Relaxed structures: amorphous Al67Hf18Zr15 oxide

A learned potential made each cell by melting and quenching, and DFT then relaxed it at 0 K.

A cell of the glass, with its volume free (Al26Hf7O65Zr6), relaxed in r2SCAN+rVV10:
104
Lattice="10.6271 0 0 0 10.6271 0 0 0 10.6271" pbc="T T T"
O 0.895 7.109 0.001
O 2.221 3.351 0.526
O 1.632 9.713 0.537
Zr 10.367 10.542 0.493
O 5.929 2.185 0.635
Al 7.34 6.516 0.557
O 9.056 6.748 0.61
O 8.354 9.811 0.642
O 6.267 7.876 0.765
O 3.492 7.99 0.759
Al 7.185 3.446 1.073
O 0.023 5.06 1.107
Hf 0.154 3.129 1.206
O 5.025 10.012 1.158
O 6.669 5.12 1.453
Al 0.179 6.766 1.631
Al 6.788 9.402 1.638
Al 3.211 9.663 1.582
O 8.798 3.01 1.753
O 3.789 5.35 2.019
Al 2.778 3.919 2.126
O 10.508 1.076 2.185
Zr 5.093 1.319 2.291
O 3.143 0.584 2.43
Al 3.528 7.049 2.45
O 7.024 0.391 2.514
O 1.699 6.736 2.682
O 10.266 8.102 2.749
O 4.137 3.07 2.789
O 6.626 2.944 2.882
O 1.247 3.518 2.948
O 7.254 8.403 3.08
Hf 5.462 4.713 3.19
O 3.116 8.732 3.196
Hf 8.238 1.779 3.298
Al 8.889 8.806 3.574
O 4.974 6.76 3.691
Al 1.288 8.141 3.719
Al 0.195 0.655 3.917
O 1.105 9.819 4.101
O 9.179 10.481 4.146
O 4.973 0.647 4.299
O 9.994 2.289 4.396
O 7.084 5.405 4.402
Zr 3.021 10.615 4.521
O 1.674 1.429 4.665
Al 1.106 3.071 4.73
Hf 6.673 7.316 4.88
O 5.296 3.758 5.11
O 2.396 4.248 5.175
O 8.536 8.19 5.17
O 7.668 2.361 5.27
O 1.313 7.415 5.315
Al 1.893 5.849 5.675
Hf 5.871 1.41 5.917
O 7.105 10.398 6.016
Al 8.81 9.72 6.102
Al 9.379 2.317 6.155
Zr 7.093 4.39 6.292
O 3.741 1.852 6.422
O 0.367 3.101 6.426
O 3.261 9.678 6.387
O 3.393 6.096 6.524
O 5.612 8.192 6.519
Hf 3.964 3.95 6.618
O 7.709 6.292 6.631
O 9.539 0.676 6.745
O 10.434 9.025 6.765
O 0.687 5.671 6.939
O 5.51 5.236 7.284
Al 0.381 7.429 7.275
O 5.936 2.904 7.375
O 8.627 3.336 7.429
Zr 3.694 7.863 7.39
Al 6.37 9.542 7.459
O 5.434 0.431 7.695
Al 0.735 4.14 7.793
O 8.037 8.889 7.812
Al 0.04 10.434 7.779
Hf 3.304 0.475 7.982
Al 8.111 7.097 8.111
O 1.411 0.697 8.209
O 2.454 3.858 8.216
O 1.797 7.871 8.292
O 9.778 6.884 8.536
Al 5.514 5.627 8.989
O 7.853 1.111 9.063
O 4.604 7.127 9.108
Al 8.965 2.758 9.16
O 3.587 9.372 9.199
Zr 6.024 2.074 9.254
O 10.344 4.228 9.267
O 6.309 9.444 9.335
O 9.885 9.942 9.273
O 3.918 1.756 9.433
O 7.13 6.28 9.381
Al 8.054 9.97 9.458
Al 3.241 3.368 9.732
O 4.802 4.18 9.655
O 7.587 3.509 9.951
Al 10.204 5.947 10.031
Al 2.125 8.27 10.064
O 10.179 1.826 10.29
Al 4.999 8.583 10.269

A cell of the glass, with its volume free (Al26Hf7O65Zr6), relaxed in r2SCAN+rVV10:
104
Lattice="10.496 0 0 0 10.496 0 0 0 10.496" pbc="T T T"
Zr 6.075 6.219 0.012
O 9.602 4.028 0.118
O 6.252 1.586 0.278
O 2.516 6.133 0.317
O 2.016 8.758 0.304
O 6.354 4.278 0.52
O 8.948 1.319 0.566
Hf 0.913 4.828 0.634
O 4.872 7.802 0.915
O 1.19 0.791 1.13
Zr 7.901 3.039 1.05
O 7.633 7.014 1.153
O 9.845 9.174 1.354
O 3.759 10.478 1.448
Al 5.313 1.084 1.7
Zr 1.031 7.854 1.791
Al 9.896 0.469 1.873
O 1.746 3.509 1.912
Al 4.489 8.924 2.288
O 4.097 2.191 2.414
O 0.863 5.858 2.398
O 5.97 10.073 2.428
O 2.862 8.096 2.617
O 6.53 2.351 2.7
Hf 2.245 1.339 2.799
O 9.006 3.596 2.765
Al 7.433 7.07 2.902
O 8.458 0.766 3.109
O 5.879 6.5 3.245
O 9.044 6.498 3.305
O 0.286 0.845 3.415
Hf 2.149 4.657 3.59
Al 7.278 10.108 3.586
Al 5.064 2.902 3.749
Al 9.611 4.95 3.742
O 7.925 8.537 3.74
O 4.151 4.427 3.825
O 0.607 8.418 3.827
O 4.543 8.945 4.21
O 2.366 10.295 4.218
Hf 7.998 2.484 4.265
O 1.919 2.803 4.385
Al 9.478 7.897 4.443
Al 2.761 8.463 4.375
Al 4.865 5.908 4.502
O 3.059 6.468 4.734
O 6.362 3.492 4.824
O 0.562 5.13 4.792
Al 0.604 10.228 4.777
O 4.472 1.614 4.913
O 6.704 0.25 5.152
O 8.68 4.389 5.167
Al 4.91 10.372 5.152
O 9.711 9.398 5.619
O 9.13 6.925 5.927
Al 1.351 2.532 6.016
O 5.804 5.742 6.005
O 0.744 0.888 6.188
O 2.354 8.384 6.153
O 8.088 2.174 6.294
Al 9.952 5.201 6.365
Al 2.277 6.607 6.437
Al 4.233 1.793 6.673
Hf 7.013 4.158 6.678
O 0.19 3.52 6.829
O 4.217 10.48 6.808
Al 7.654 0.547 6.865
Al 8.991 8.377 6.897
O 2.757 2.619 7.076
O 7.508 9.232 7.112
O 0.703 6.241 7.221
O 5.503 2.82 7.3
O 3.392 5.542 7.282
O 4.875 8.017 7.296
Al 5.051 6.234 7.563
Al 3.232 9.053 7.613
O 8.768 4.783 7.723
Al 0.431 0.52 7.895
O 9.175 0.767 8.215
O 6.523 0.665 8.29
O 1.774 9.987 8.349
O 6.126 4.98 8.451
O 9.779 8.347 8.471
O 2.346 7.437 8.633
Hf 6.054 9.153 8.577
Zr 9.704 3.228 8.667
Al 0.607 7.213 8.727
Al 2.477 2.886 8.836
O 0.963 1.862 8.99
Al 2.946 5.54 9.075
O 1.396 4.385 9.164
O 7.069 7.418 9.178
O 7.766 2.757 9.271
O 4.478 6.56 9.329
O 4.067 9.326 9.326
O 3.696 1.626 9.42
Zr 5.502 2.989 9.352
O 3.773 4.014 9.487
Al 7.81 0.91 9.635
O 7.525 9.71 10.089
Hf 2.523 0.156 10.198
Al 3.424 7.757 10.248
O 10.482 6.802 10.398
Zr 8.73 8.163 10.374

A cell of the glass, with its volume free (Al26Hf7O63Zr5), relaxed in r2SCAN+rVV10:
101
Lattice="10.4542 0 0 0 10.4542 0 0 0 10.4542" pbc="T T T"
Al 4.267 10.216 0.62
O 10 1.795 0.702
O 8.446 3.749 0.668
Al 10.093 8.993 0.699
Hf 4.253 7.436 0.787
Al 7.192 9.891 0.795
Al 2.623 4.15 0.923
O 7.179 1.186 0.953
O 0.098 7.351 1.003
O 0.991 4.856 1.173
Al 1.633 6.509 1.192
O 5.696 9.187 1.299
Hf 5.371 2.352 1.469
O 3.487 5.577 1.527
O 3.2 9.155 1.528
Hf 9.382 5.573 1.621
O 8.591 9.219 1.661
O 0.766 9.985 1.675
Al 8.322 2.321 1.803
O 7.318 5.883 1.76
O 3.465 3.007 1.959
Al 0.341 1.182 2.159
O 4.686 0.673 2.326
O 6.859 2.917 2.79
O 2.098 7.175 2.781
O 4.802 7.259 2.81
Al 1.901 8.985 2.763
O 9.283 1.493 3.102
O 9.676 4.292 3.246
Al 6.421 6.344 3.265
O 9.367 6.939 3.288
Al 8.56 8.489 3.297
Zr 4.996 9.361 3.323
O 1.358 2.024 3.362
Al 3.601 5.929 3.389
Al 2.926 2.863 3.646
O 5.203 5.022 3.679
O 6.869 8.126 3.727
O 2.58 4.551 4.04
O 3.18 9.173 4.088
O 0.721 9.264 4.143
O 7.451 5.607 4.571
O 4.271 2.387 4.707
Hf 10.043 2.667 4.664
Hf 6.414 3.656 4.676
O 8.575 9.488 4.766
Zr 9.52 5.595 4.906
O 5.738 10.138 5.016
O 3.449 6.499 5.308
O 0.869 6.628 5.365
Al 10.131 9.987 5.352
O 8.434 3.603 5.522
Zr 2.03 8.309 5.534
O 0.599 4.07 5.608
Al 1.98 5.229 5.597
Al 6.967 8.914 5.566
O 0.197 1.137 5.882
O 6.626 1.967 5.906
O 5.934 7.588 6.221
Hf 4.706 1.094 6.278
O 2.816 0.01 6.388
O 5.844 4.711 6.421
Al 4.862 6.218 6.409
O 0.273 9.095 6.701
O 9.091 5.83 6.952
Al 7.487 5.081 7.097
O 7.669 9.048 7.205
Al 1.603 1.008 7.317
O 2.313 5.063 7.376
O 2.531 8.151 7.524
O 5.033 9.854 7.519
Al 7.113 2.23 7.583
O 2.978 2.281 7.595
O 5.442 2.065 8.015
O 4.362 6.622 8.051
Al 3.409 9.588 8.138
O 0.601 2.112 8.293
Al 1.722 3.584 8.259
O 7.775 3.729 8.324
O 6.966 6.231 8.316
Al 0.792 8.791 8.339
O 8.358 1.207 8.356
Al 2.57 6.562 8.406
Hf 5.968 8.082 8.376
Al 8.403 9.897 8.514
Al 9.863 5.911 8.573
O 0.697 7.041 8.558
O 1.837 10.233 8.712
O 0.171 4.359 8.895
Al 4.222 2.63 9.14
Zr 9.498 2.722 9.41
O 9.863 9.35 9.418
O 7.185 9.334 9.624
O 2.811 3.65 9.714
O 4.245 8.986 9.665
O 8.874 5.972 10.039
Zr 6.938 5.226 10.143
O 2.585 6.891 10.169
O 4.319 1.312 10.328
O 5.479 3.65 10.303
O 5.833 6.919 10.279

A cell of the glass, with its volume free (Al26Hf7O65Zr6), relaxed in r2SCAN+rVV10:
104
Lattice="10.6356 0 0 0 10.6356 0 0 0 10.6356" pbc="T T T"
Zr 3.356 10.047 0.013
Zr 1.238 4.899 0.209
Zr 0.35 8.835 0.276
O 3.294 5.789 0.417
O 6.177 5.756 0.387
O 0.447 6.776 0.422
O 1.427 10.586 0.373
O 10.174 1.733 0.65
Al 3.281 2.314 0.979
O 4.652 3.431 1.026
O 8.374 6.869 0.982
Al 8.561 1.003 1.171
O 6.745 1.658 1.178
O 1.742 3.04 1.229
O 10.196 4.557 1.381
O 3.821 0.803 1.675
O 8.602 10.009 1.809
O 3.55 8.343 1.9
Al 10.446 2.891 1.98
Al 3.254 6.58 2.03
Al 6.015 2.957 2.072
Hf 10.122 6.49 2.23
Zr 6.848 6.203 2.33
O 0.204 8.426 2.32
O 7.243 4.147 2.505
O 6.33 8.297 2.532
O 1.775 5.792 2.608
O 8.889 2.112 2.698
O 4.773 5.947 2.724
Al 7.906 9.002 3.023
Al 4.735 8.557 3.183
Al 3.39 0.569 3.356
O 8.554 7.32 3.438
O 1.793 10.563 3.415
O 0.615 3.063 3.533
O 5.71 2.581 3.787
Al 0.782 9.183 3.799
O 4.662 10.145 3.957
O 10.187 5.587 4.079
O 2.991 2.057 4.169
Hf 7.825 2.866 4.214
Zr 1.422 4.716 4.406
O 6.782 5.846 4.413
Al 4.976 5.779 4.6
O 4.376 7.54 4.584
O 7.558 9.786 4.593
O 10.261 10.239 4.57
Hf 0.932 1.35 4.775
O 3.706 4.501 4.759
O 1.457 7.969 4.782
Al 8.574 6.09 4.895
Al 4.37 2.842 5.069
O 9.534 1.807 5.293
Al 8.843 0.121 5.479
O 8.535 4.225 5.505
O 7.233 1.402 5.612
Hf 5.861 10.518 5.596
O 4.509 1.311 6.042
O 0.786 3.191 6.013
O 1.418 5.703 6.246
O 1.732 0.492 6.316
Al 4.431 7.64 6.313
O 5.117 6.061 6.446
O 8.935 6.936 6.402
Al 1.38 7.479 6.409
Al 9.6 3.126 6.552
O 5.876 3.442 6.585
O 5.388 8.966 6.804
O 8.989 10.171 7.15
O 2.979 7.631 7.257
Al 6.838 2.103 7.371
O 3.11 3.088 7.517
O 0.521 8.633 7.469
Al 5.684 4.88 7.589
O 6.201 0.394 7.664
Hf 1.445 4.183 7.704
O 9.985 4.429 7.704
Al 8.897 5.751 7.704
Al 1.334 10.262 7.744
O 8.582 2.167 7.751
Al 9.299 8.536 7.999
Zr 4.014 1.473 8.082
O 7.223 5.464 8.318
Al 5.912 9.383 8.523
O 2.994 10.296 8.512
Al 9.228 0.6 8.622
O 0.386 0.9 8.645
O 7.493 8.636 8.677
O 4.527 5.123 8.922
O 5.791 2.415 8.998
O 1.734 5.753 8.957
O 9.252 6.919 8.957
Hf 3.346 6.965 9.134
O 5.163 7.883 9.344
O 0.973 3.365 9.517
O 9.805 9.491 9.513
Hf 7.376 6.96 9.797
O 5.295 10.479 9.938
O 8.1 0.781 9.977
O 2.999 1.65 10.01
Al 6.426 1.208 10.138
Al 0.991 1.649 10.194
O 2.306 8.345 10.15
Al 4.774 4.853 10.623

A cell of the glass, with its volume free (Al26Hf7O65Zr6), relaxed in r2SCAN+rVV10:
104
Lattice="10.6118 0 0 0 10.6118 0 0 0 10.6118" pbc="T T T"
O 3.25 1.834 0.122
Zr 3.906 5.601 0.256
O 9.922 9.814 0.31
O 2.254 4.279 0.421
Al 0.459 8.257 0.393
Al 6.458 4.166 0.502
O 1.834 6.91 0.519
O 4.463 7.533 0.468
O 7.876 5.303 0.673
O 4.111 9.998 0.807
Al 3.031 8.495 0.888
O 0.576 1.966 0.966
O 10.562 4.998 1.11
O 7.39 2.909 1.323
O 6.954 7.774 1.438
Al 3.665 0.932 1.525
Al 6.729 1.33 1.47
O 5.7 5.242 1.79
O 10.071 7.878 1.779
O 7.773 10.554 1.824
Al 1.679 4.713 2.094
Al 9.527 9.61 2.122
Al 7.282 6.126 2.185
Al 10.164 6.236 2.323
O 5.189 1.283 2.36
O 3.29 5.566 2.401
O 2.413 8.455 2.607
Al 7.044 9.131 2.572
Al 0.892 1.649 2.713
O 0.33 10.507 2.679
O 2.625 0.757 2.949
O 1.628 3.296 3.128
O 8.742 5.714 3.127
O 1.023 6.04 3.201
Al 4.891 5.462 3.4
Al 2.564 6.926 3.584
O 8.511 8.919 3.563
O 5.719 9.403 3.628
Al 1.773 9.765 3.684
O 10.42 2.079 4.057
O 6.608 6.273 4.078
O 4.27 6.962 4.155
Hf 4.645 0.558 4.27
O 4.842 3.984 4.253
O 0.534 9.217 4.848
O 3.239 9.661 4.837
Al 0.936 3.357 4.885
O 6.012 1.752 5.089
O 10.367 4.687 5.118
Zr 8.319 5.15 5.132
Zr 5.682 8.023 5.187
O 2.051 6.854 5.344
Al 9.393 1.991 5.454
O 8.177 3.258 5.535
Hf 9.356 9.088 5.462
O 8.541 0.44 5.631
O 3.523 1.395 5.777
O 2.324 4.013 5.771
Al 0.533 6.105 5.757
O 9.55 6.963 5.805
Zr 4.183 3.321 5.929
O 5.527 10.126 6.052
Al 6.854 0.725 6.199
O 0.193 2.399 6.465
O 7.411 8.451 6.519
O 4.503 7.963 6.765
Hf 3.53 9.982 6.839
O 4.628 5.255 6.886
O 1.68 0.144 7.104
O 7.58 5.623 7.072
Hf 3.04 6.572 7.132
O 0.888 6.062 7.502
O 9.795 9.049 7.513
Al 1.287 1.793 7.66
O 5.32 2.864 7.786
O 2.447 8.468 7.854
O 7.246 0.444 7.964
Zr 9.119 6.993 8.01
Al 7.098 9.203 8.121
Hf 6.117 4.765 8.164
O 4.139 0.531 8.54
O 2.532 2.741 8.511
Zr 0.892 9.501 8.547
O 2.967 5.796 9.02
O 0.66 0.94 9.138
Al 4.16 2.341 9.132
Al 7.335 1.713 9.236
O 9.428 5.41 9.162
O 7.788 7.924 9.196
O 7.361 3.526 9.322
O 5.726 9.045 9.271
O 0.051 7.58 9.427
O 0.355 3.608 9.519
Hf 0.97 5.621 9.598
O 5.824 6.035 9.67
Al 4.898 10.406 9.909
O 8.867 1.753 10.072
O 4.917 3.789 10.191
Al 1.727 2.706 10.263
Al 6.235 7.644 10.331
O 6.098 1.067 10.366
Al 10.255 0.858 10.548
Hf 9.176 3.893 10.504
O 1.79 9.334 10.486

A cell of the glass, with its volume free (Al26Hf7O65Zr6), relaxed in r2SCAN+rVV10:
104
Lattice="10.4696 0 0 0 10.4696 0 0 0 10.4696" pbc="T T T"
O 2.109 2.154 0.049
Al 8.098 4.998 0.116
O 9.083 6.529 0.304
Al 5.896 0.33 0.422
Zr 3.024 8.326 0.403
O 4.184 9.999 0.48
O 1.462 4.482 0.554
O 7.084 9.369 0.625
O 4.168 4.682 0.677
Al 5.187 6.123 0.71
O 7.526 3.62 0.936
O 9.082 0.874 1.062
Al 1.255 2.81 1.501
O 6.651 6.821 1.487
Al 10.091 7.409 1.521
O 3.78 6.973 1.642
Al 0.799 10.197 1.59
Al 8.536 2.457 1.679
O 9.795 9.162 1.842
O 6.673 0.87 1.935
Al 8.072 9.982 1.968
Hf 2.712 5.316 2.088
O 10.09 3.292 2.19
O 0.955 6.385 2.177
O 2.075 9.068 2.224
O 1.4 1.194 2.342
O 2.567 3.386 2.645
O 9.301 6.939 3.159
Al 6.26 1.704 3.407
O 8.011 2.388 3.36
Zr 7.291 6.93 3.353
O 7.256 9.089 3.368
O 5.256 5.801 3.534
O 4.563 0.485 3.609
O 5.173 3.019 3.735
Zr 3.041 1.822 3.835
Al 0.671 6.531 3.913
O 2.503 5.92 4.03
Al 2.391 9.095 3.957
Hf 9.41 3.666 4.143
O 7.709 4.922 4.078
Al 6.013 4.416 4.326
O 3.931 8.38 4.416
O 1.001 8.139 4.629
O 2.025 0.184 4.746
O 0.896 2.673 4.762
Hf 5.652 9.617 4.782
O 6.673 0.946 4.937
O 9.668 0.106 5.082
O 0.024 5.327 5.065
Hf 4.16 6.462 5.156
O 6.324 7.562 5.2
Al 10.292 8.978 5.637
Al 0.708 0.993 5.681
Al 8.23 0.933 5.776
O 8.848 2.669 5.766
O 3.287 2.349 5.882
O 5.501 4.944 5.956
O 9.19 7.66 6.073
Hf 1.781 3.79 6.381
O 2.661 5.604 6.472
Al 7.504 7.97 6.455
O 7.201 9.684 6.455
O 4.403 10.013 6.498
Al 9.891 6.017 6.663
O 0.671 9.785 6.949
O 8.367 5.148 6.994
Al 3.967 1.192 7.051
O 0.729 2.027 7.125
O 4.298 7.286 7.103
O 0.269 4.628 7.515
O 8.372 1.076 7.567
O 5.555 1.554 7.662
Zr 9.169 3.147 7.82
Hf 6.447 5.164 7.757
Al 2.646 6.813 7.787
O 0.64 7.061 7.839
Al 6.779 0.283 7.947
O 7.083 7.183 7.91
Al 4.402 8.861 7.877
O 2.893 0.882 8.447
O 7.268 3.43 8.441
O 2.325 3.481 8.369
O 2.784 8.516 8.637
O 4.898 4.046 8.673
O 5.85 9.434 8.734
Al 1.422 1.995 8.819
Hf 0.621 9.003 8.809
Al 5.87 2.569 9.126
O 9.207 9.458 9.248
O 10.143 1.885 9.334
O 2.643 5.924 9.283
Al 3.384 4.307 9.563
O 9.404 4.396 9.567
Al 8.892 0.683 9.711
O 7.109 1.043 9.65
Zr 0.509 5.636 9.655
O 6.628 5.678 9.843
Zr 6.905 7.84 9.863
O 4.902 7.493 10.008
Al 3.296 0.9 10.218
O 4.856 1.778 10.355
O 1.491 10.102 10.365
O 0.874 7.609 10.454
